Relaxed structures from a DFT study of these cases:
- FC6H4NH2 adsorbed on bare Mo(110)
- the reaction FC6H4NH2 → C6H5FN* + H* (by N-H scission) on bare Mo(110)
- the reaction FC6H4NH2 → C6H5FN* + H* (by C-H scission) on bare Mo(110)

They can include metastable forms and reference structures, such as a clean host or a free molecule. Learned potentials proposed many of the starting structures, and made any amorphous part.

A slab (C6FH6Mo64N), relaxed in r2SCAN+rVV10 with the first 32 atoms held:
78
Lattice="10.8912 0 0 -3.6304 10.2683 0 0 0 27.5" pbc="T T F"
Mo 0.908 1.284 6
Mo 3.63 1.284 6
Mo 6.353 1.284 6
Mo 9.076 1.284 6
Mo 0 3.851 6
Mo 2.723 3.851 6
Mo 5.446 3.851 6
Mo 8.168 3.851 6
Mo -0.908 6.418 6
Mo 1.815 6.418 6
Mo 4.538 6.418 6
Mo 7.261 6.418 6
Mo -1.815 8.985 6
Mo 0.908 8.985 6
Mo 3.63 8.985 6
Mo 6.353 8.985 6
Mo 0 0 8.223
Mo 2.723 0 8.223
Mo 5.446 0 8.223
Mo 8.168 0 8.223
Mo -0.908 2.567 8.223
Mo 1.815 2.567 8.223
Mo 4.538 2.567 8.223
Mo 7.261 2.567 8.223
Mo -1.815 5.134 8.223
Mo 0.908 5.134 8.223
Mo 3.63 5.134 8.223
Mo 6.353 5.134 8.223
Mo -2.723 7.701 8.223
Mo 0 7.701 8.223
Mo 2.723 7.701 8.223
Mo 5.446 7.701 8.223
Mo 3.63 1.287 10.442
Mo 9.086 1.296 10.437
Mo -0.907 6.417 10.443
Mo -1.81 8.983 10.442
Mo 3.645 8.985 10.435
Mo 6.357 9 10.435
Mo 0.912 1.28 10.466
Mo 6.366 1.281 10.461
Mo 0 3.85 10.467
Mo 2.725 3.839 10.455
Mo 8.167 3.844 10.453
Mo 5.434 3.855 10.458
Mo 1.823 6.396 10.45
Mo 4.519 6.418 10.456
Mo 7.249 6.424 10.455
Mo 0.919 8.982 10.458
Mo 5.37 0.011 12.602
Mo 1.82 2.56 12.594
Mo 4.541 2.555 12.584
Mo 7.252 2.564 12.603
Mo 9.977 2.571 12.579
Mo -1.811 5.125 12.602
Mo 0.902 5.126 12.562
Mo 6.397 5.108 12.566
Mo -2.689 7.684 12.573
Mo -0.029 7.685 12.577
Mo -3.61 10.258 12.58
Mo -0.9 10.259 12.589
Mo 3.663 5.141 12.695
Mo 2.707 7.73 12.655
Mo 5.504 7.692 12.699
Mo 4.554 10.256 12.656
C 2.838 9.277 14.559
C 3.896 7.071 14.792
C 5.313 9.11 14.759
C 4.133 9.946 14.752
N 3.774 5.649 14.939
C 5.219 7.656 14.869
C 2.709 7.854 14.855
H 1.983 9.894 14.885
H 6.207 9.562 15.182
H 1.807 7.454 15.305
H 4.579 5.22 15.383
H 2.925 5.375 15.424
H 5.99 7.126 15.42
F 7.757 0.721 15.665

A slab (C6FH6Mo64N), relaxed in r2SCAN+rVV10 with the first 32 atoms held:
78
Lattice="10.8912 0 0 -3.6304 10.2683 0 0 0 27.5" pbc="T T F"
Mo 0.908 1.284 6
Mo 3.63 1.284 6
Mo 6.353 1.284 6
Mo 9.076 1.284 6
Mo 0 3.851 6
Mo 2.723 3.851 6
Mo 5.446 3.851 6
Mo 8.168 3.851 6
Mo -0.908 6.418 6
Mo 1.815 6.418 6
Mo 4.538 6.418 6
Mo 7.261 6.418 6
Mo -1.815 8.985 6
Mo 0.908 8.985 6
Mo 3.63 8.985 6
Mo 6.353 8.985 6
Mo 0 0 8.223
Mo 2.723 0 8.223
Mo 5.446 0 8.223
Mo 8.168 0 8.223
Mo -0.908 2.567 8.223
Mo 1.815 2.567 8.223
Mo 4.538 2.567 8.223
Mo 7.261 2.567 8.223
Mo -1.815 5.134 8.223
Mo 0.908 5.134 8.223
Mo 3.63 5.134 8.223
Mo 6.353 5.134 8.223
Mo -2.723 7.701 8.223
Mo 0 7.701 8.223
Mo 2.723 7.701 8.223
Mo 5.446 7.701 8.223
Mo 3.629 1.27 10.44
Mo 6.332 1.275 10.433
Mo 0.004 3.847 10.45
Mo 8.17 3.873 10.434
Mo 7.273 6.424 10.44
Mo 3.635 8.983 10.45
Mo 0.909 1.285 10.451
Mo 9.066 1.291 10.463
Mo 2.733 3.841 10.456
Mo 5.439 3.855 10.453
Mo -0.902 6.417 10.463
Mo 1.822 6.412 10.453
Mo 4.55 6.412 10.456
Mo -1.814 8.984 10.465
Mo 0.91 8.98 10.463
Mo 6.352 8.983 10.45
Mo -0.868 2.538 12.588
Mo 1.804 2.555 12.576
Mo -1.807 5.117 12.589
Mo 0.891 5.128 12.575
Mo -2.722 7.708 12.577
Mo 0.008 7.695 12.602
Mo 2.723 7.719 12.574
Mo 5.453 7.716 12.576
Mo 4.579 10.241 12.588
Mo -3.619 10.26 12.605
Mo -0.913 10.265 12.577
Mo 1.835 10.266 12.588
Mo 7.299 2.54 12.678
Mo 4.539 2.563 12.664
Mo 6.358 5.135 12.663
Mo 3.578 5.171 12.666
C 5.844 2.038 14.679
C 7.289 4.081 14.678
C 7.188 2.62 14.783
C 4.836 4.282 14.809
C 4.662 2.861 14.865
C 6.118 4.921 14.865
N 3.685 5.097 14.939
H 8.235 4.482 15.049
H 5.783 1.012 15.05
H 3.799 2.451 15.379
H 2.887 4.632 15.356
H 6.217 5.871 15.378
H 3.856 6.004 15.355
F 8.036 2.021 15.697

A slab (C6FH6Mo64N), relaxed in r2SCAN+rVV10 with the first 32 atoms held:
78
Lattice="10.8912 0 0 -3.6304 10.2683 0 0 0 27.5" pbc="T T F"
Mo 0.908 1.284 6
Mo 3.63 1.284 6
Mo 6.353 1.284 6
Mo 9.076 1.284 6
Mo 0 3.851 6
Mo 2.723 3.851 6
Mo 5.446 3.851 6
Mo 8.168 3.851 6
Mo -0.908 6.418 6
Mo 1.815 6.418 6
Mo 4.538 6.418 6
Mo 7.261 6.418 6
Mo -1.815 8.985 6
Mo 0.908 8.985 6
Mo 3.63 8.985 6
Mo 6.353 8.985 6
Mo 0 0 8.223
Mo 2.723 0 8.223
Mo 5.446 0 8.223
Mo 8.168 0 8.223
Mo -0.908 2.567 8.223
Mo 1.815 2.567 8.223
Mo 4.538 2.567 8.223
Mo 7.261 2.567 8.223
Mo -1.815 5.134 8.223
Mo 0.908 5.134 8.223
Mo 3.63 5.134 8.223
Mo 6.353 5.134 8.223
Mo -2.723 7.701 8.223
Mo 0 7.701 8.223
Mo 2.723 7.701 8.223
Mo 5.446 7.701 8.223
Mo 0.001 3.85 10.444
Mo -0.902 6.416 10.442
Mo 4.553 6.418 10.435
Mo 7.264 6.433 10.435
Mo 0.907 8.988 10.442
Mo 6.363 8.997 10.437
Mo 0.908 1.282 10.467
Mo 3.633 1.272 10.455
Mo 6.342 1.288 10.459
Mo 9.075 1.278 10.452
Mo 2.731 3.829 10.45
Mo 5.427 3.851 10.456
Mo 8.156 3.857 10.456
Mo 1.826 6.415 10.457
Mo -1.811 8.981 10.466
Mo 3.644 8.982 10.462
Mo 10.884 0.003 12.58
Mo 7.304 2.541 12.566
Mo -0.902 2.558 12.601
Mo 1.81 2.559 12.562
Mo -1.78 5.117 12.573
Mo 0.881 5.118 12.578
Mo -2.702 7.69 12.579
Mo 0.008 7.692 12.588
Mo 2.648 7.715 12.602
Mo -0.902 10.261 12.594
Mo 1.819 10.256 12.584
Mo 4.53 10.265 12.603
Mo 4.572 2.575 12.694
Mo 6.414 5.125 12.701
Mo 3.614 5.162 12.653
Mo 5.46 7.688 12.657
C 3.751 6.716 14.556
C 4.803 4.508 14.792
C 6.224 6.544 14.761
C 5.046 7.382 14.754
N 4.679 3.085 14.939
C 6.127 5.091 14.87
C 3.617 5.293 14.853
H 2.896 7.335 14.881
H 7.12 6.994 15.182
H 2.716 4.897 15.307
H 5.482 2.656 15.386
H 3.829 2.813 15.422
H 6.896 4.56 15.422
F 5.041 8.427 15.665

A slab (C6FH6Mo64N), relaxed in r2SCAN+rVV10 with the first 32 atoms held:
78
Lattice="10.8912 0 0 -3.6304 10.2683 0 0 0 27.5" pbc="T T F"
Mo 0.908 1.284 6
Mo 3.63 1.284 6
Mo 6.353 1.284 6
Mo 9.076 1.284 6
Mo 0 3.851 6
Mo 2.723 3.851 6
Mo 5.446 3.851 6
Mo 8.168 3.851 6
Mo -0.908 6.418 6
Mo 1.815 6.418 6
Mo 4.538 6.418 6
Mo 7.261 6.418 6
Mo -1.815 8.985 6
Mo 0.908 8.985 6
Mo 3.63 8.985 6
Mo 6.353 8.985 6
Mo 0 0 8.223
Mo 2.723 0 8.223
Mo 5.446 0 8.223
Mo 8.168 0 8.223
Mo -0.908 2.567 8.223
Mo 1.815 2.567 8.223
Mo 4.538 2.567 8.223
Mo 7.261 2.567 8.223
Mo -1.815 5.134 8.223
Mo 0.908 5.134 8.223
Mo 3.63 5.134 8.223
Mo 6.353 5.134 8.223
Mo -2.723 7.701 8.223
Mo 0 7.701 8.223
Mo 2.723 7.701 8.223
Mo 5.446 7.701 8.223
Mo 0.919 1.299 10.446
Mo 3.627 1.289 10.449
Mo 6.356 1.283 10.429
Mo 0.006 3.849 10.449
Mo 8.178 3.844 10.45
Mo 2.727 3.856 10.445
Mo -0.909 6.421 10.429
Mo 0.898 8.992 10.45
Mo 6.35 8.98 10.443
Mo 9.085 1.273 10.458
Mo 5.448 3.848 10.459
Mo 1.812 6.42 10.459
Mo 4.537 6.417 10.469
Mo 7.265 6.417 10.462
Mo -1.828 8.99 10.458
Mo 3.628 8.988 10.462
Mo 4.584 2.566 12.544
Mo 0.891 5.178 12.544
Mo 5.448 0.002 12.581
Mo 7.254 2.563 12.582
Mo -1.814 5.138 12.582
Mo 3.633 5.138 12.591
Mo 6.339 5.135 12.596
Mo 8.176 7.649 12.56
Mo -0.001 7.693 12.582
Mo 2.729 7.689 12.597
Mo 5.436 7.689 12.593
Mo 4.486 10.258 12.561
Mo 1.806 2.553 12.686
Mo 9.968 2.579 12.653
Mo -0.892 10.257 12.653
Mo 7.252 10.256 12.692
C 10.346 1.376 14.714
C -2.149 10.214 14.714
C 2.325 1.151 14.766
C 0.309 2.575 14.765
C 0.059 0.082 14.866
C 1.71 2.42 15.016
H 9.345 1.457 15.128
H -1.738 9.298 15.128
H 3.327 1.032 15.168
H -0.139 3.48 15.167
H 3.403 3.378 15.579
H 2.044 4.336 15.579
N 2.399 3.396 15.718
F 6.681 9.444 15.662

A slab (C6FH6Mo64N), relaxed in r2SCAN+rVV10 with the first 32 atoms held:
78
Lattice="10.8912 0 0 -3.6304 10.2683 0 0 0 27.5" pbc="T T F"
Mo 0.908 1.284 6
Mo 3.63 1.284 6
Mo 6.353 1.284 6
Mo 9.076 1.284 6
Mo 0 3.851 6
Mo 2.723 3.851 6
Mo 5.446 3.851 6
Mo 8.168 3.851 6
Mo -0.908 6.418 6
Mo 1.815 6.418 6
Mo 4.538 6.418 6
Mo 7.261 6.418 6
Mo -1.815 8.985 6
Mo 0.908 8.985 6
Mo 3.63 8.985 6
Mo 6.353 8.985 6
Mo 0 0 8.223
Mo 2.723 0 8.223
Mo 5.446 0 8.223
Mo 8.168 0 8.223
Mo -0.908 2.567 8.223
Mo 1.815 2.567 8.223
Mo 4.538 2.567 8.223
Mo 7.261 2.567 8.223
Mo -1.815 5.134 8.223
Mo 0.908 5.134 8.223
Mo 3.63 5.134 8.223
Mo 6.353 5.134 8.223
Mo -2.723 7.701 8.223
Mo 0 7.701 8.223
Mo 2.723 7.701 8.223
Mo 5.446 7.701 8.223
Mo 3.639 1.279 10.432
Mo 9.08 1.259 10.438
Mo -0.003 3.872 10.431
Mo 5.444 3.851 10.446
Mo 1.819 6.427 10.448
Mo 0.901 1.284 10.456
Mo 6.348 1.292 10.455
Mo 8.169 3.849 10.451
Mo 2.719 3.863 10.456
Mo -0.896 6.425 10.456
Mo 4.538 6.419 10.454
Mo 7.271 6.409 10.462
Mo -1.836 8.995 10.46
Mo 0.901 8.983 10.468
Mo 3.625 8.982 10.467
Mo 6.357 8.977 10.45
Mo 9.955 2.587 12.55
Mo 4.511 10.227 12.54
Mo 2.705 0.019 12.584
Mo 5.431 0.009 12.6
Mo 1.905 2.539 12.567
Mo 4.54 2.561 12.594
Mo 7.243 2.574 12.591
Mo 3.643 5.146 12.581
Mo 6.329 5.137 12.583
Mo -0.006 7.717 12.587
Mo 2.716 7.685 12.589
Mo 5.442 7.704 12.604
Mo 8.141 7.737 12.588
Mo 0.012 0.024 12.72
Mo 0.869 5.114 12.694
Mo 9.036 5.171 12.729
C 0.705 3.207 14.516
C -0.527 2.463 14.745
H 1.634 2.649 14.765
C 9.139 3.168 14.801
N 10.456 1.016 14.858
C 0.764 4.626 14.878
C 9.139 4.633 14.921
C -0.484 5.289 14.969
H 8.237 2.651 15.131
H 9.595 0.628 15.234
H 1.608 5.021 15.429
H 0.329 0.746 15.476
H 8.325 5.109 15.454
F -0.472 6.528 15.525

A slab (C6FH6Mo64N), relaxed in r2SCAN+rVV10 with the first 32 atoms held:
78
Lattice="10.8912 0 0 -3.6304 10.2683 0 0 0 27.5" pbc="T T F"
Mo 0.908 1.284 6
Mo 3.63 1.284 6
Mo 6.353 1.284 6
Mo 9.076 1.284 6
Mo 0 3.851 6
Mo 2.723 3.851 6
Mo 5.446 3.851 6
Mo 8.168 3.851 6
Mo -0.908 6.418 6
Mo 1.815 6.418 6
Mo 4.538 6.418 6
Mo 7.261 6.418 6
Mo -1.815 8.985 6
Mo 0.908 8.985 6
Mo 3.63 8.985 6
Mo 6.353 8.985 6
Mo 0 0 8.223
Mo 2.723 0 8.223
Mo 5.446 0 8.223
Mo 8.168 0 8.223
Mo -0.908 2.567 8.223
Mo 1.815 2.567 8.223
Mo 4.538 2.567 8.223
Mo 7.261 2.567 8.223
Mo -1.815 5.134 8.223
Mo 0.908 5.134 8.223
Mo 3.63 5.134 8.223
Mo 6.353 5.134 8.223
Mo -2.723 7.701 8.223
Mo 0 7.701 8.223
Mo 2.723 7.701 8.223
Mo 5.446 7.701 8.223
Mo 0.903 1.289 10.44
Mo 3.625 1.263 10.424
Mo 0.013 3.847 10.442
Mo 8.176 3.871 10.429
Mo 7.254 6.439 10.444
Mo 0.903 8.957 10.438
Mo 6.345 1.276 10.473
Mo 9.056 1.298 10.46
Mo 2.748 3.839 10.469
Mo 5.466 3.848 10.466
Mo -0.905 6.42 10.462
Mo 1.826 6.413 10.457
Mo 4.535 6.415 10.456
Mo -1.823 8.982 10.459
Mo 3.631 8.984 10.455
Mo 6.332 8.995 10.46
Mo -1.768 5.164 12.541
Mo 10.879 0.016 12.586
Mo 1.8 2.545 12.589
Mo -0.874 2.589 12.579
Mo 0.92 5.125 12.591
Mo 3.604 5.14 12.618
Mo 6.357 5.161 12.591
Mo 0.009 7.7 12.587
Mo 2.719 7.695 12.583
Mo 5.441 7.695 12.585
Mo 8.155 7.705 12.591
Mo 1.791 10.227 12.564
Mo -0.958 10.253 12.551
Mo 4.483 2.515 12.724
Mo 7.337 2.653 12.692
Mo 4.573 10.256 12.708
C 5.477 1.226 14.604
C 6.54 3.867 14.628
C 6.924 1.451 14.756
C 5.1 3.622 14.783
H 5.112 0.24 14.931
N 7.782 0.319 14.929
C 7.436 2.751 14.932
C 4.589 2.328 14.959
H 6.882 4.842 14.992
F 4.364 4.662 15.308
H 8.64 0.548 15.42
H 8.402 2.926 15.389
H 3.697 9.788 15.357
H 3.648 2.162 15.462

A slab (C6FH6Mo64N), relaxed in r2SCAN+rVV10 with the first 32 atoms held:
78
Lattice="10.8912 0 0 -3.6304 10.2683 0 0 0 27.5" pbc="T T F"
Mo 0.908 1.284 6
Mo 3.63 1.284 6
Mo 6.353 1.284 6
Mo 9.076 1.284 6
Mo 0 3.851 6
Mo 2.723 3.851 6
Mo 5.446 3.851 6
Mo 8.168 3.851 6
Mo -0.908 6.418 6
Mo 1.815 6.418 6
Mo 4.538 6.418 6
Mo 7.261 6.418 6
Mo -1.815 8.985 6
Mo 0.908 8.985 6
Mo 3.63 8.985 6
Mo 6.353 8.985 6
Mo 0 0 8.223
Mo 2.723 0 8.223
Mo 5.446 0 8.223
Mo 8.168 0 8.223
Mo -0.908 2.567 8.223
Mo 1.815 2.567 8.223
Mo 4.538 2.567 8.223
Mo 7.261 2.567 8.223
Mo -1.815 5.134 8.223
Mo 0.908 5.134 8.223
Mo 3.63 5.134 8.223
Mo 6.353 5.134 8.223
Mo -2.723 7.701 8.223
Mo 0 7.701 8.223
Mo 2.723 7.701 8.223
Mo 5.446 7.701 8.223
Mo 3.632 1.278 10.441
Mo 9.066 1.282 10.446
Mo 2.723 3.82 10.437
Mo -0.012 3.857 10.447
Mo -0.916 6.422 10.435
Mo 7.261 6.434 10.419
Mo 0.909 1.282 10.469
Mo 6.339 1.293 10.479
Mo 5.433 3.844 10.451
Mo 8.152 3.851 10.452
Mo 1.823 6.43 10.46
Mo 4.541 6.424 10.471
Mo -1.811 8.991 10.457
Mo 0.923 8.985 10.467
Mo 3.628 8.993 10.462
Mo 6.352 8.997 10.453
Mo 2.734 0.011 12.594
Mo 1.822 2.508 12.577
Mo -0.909 2.591 12.592
Mo 7.318 2.553 12.613
Mo 0.803 5.124 12.566
Mo 3.548 5.115 12.601
Mo 9.05 5.185 12.576
Mo -2.696 7.73 12.564
Mo -0.013 7.697 12.598
Mo 5.455 7.714 12.592
Mo 1.815 10.252 12.594
Mo 4.535 10.264 12.586
Mo 7.253 10.261 12.587
Mo 4.531 2.61 12.729
Mo 6.419 5.191 12.654
Mo 2.688 7.702 12.709
H 0.556 3.447 13.703
N 2.965 6.306 14.398
C 5.388 5.988 14.64
C 6.182 3.687 14.717
C 4.033 5.448 14.699
C 3.795 4.027 14.825
C 4.887 3.089 14.918
C 6.484 5.075 14.874
H 2.108 6.033 14.875
F 7.24 2.829 15.014
H 5.505 7.016 15.004
H 2.817 3.703 15.164
H 7.39 5.378 15.383
H 4.815 2.218 15.559
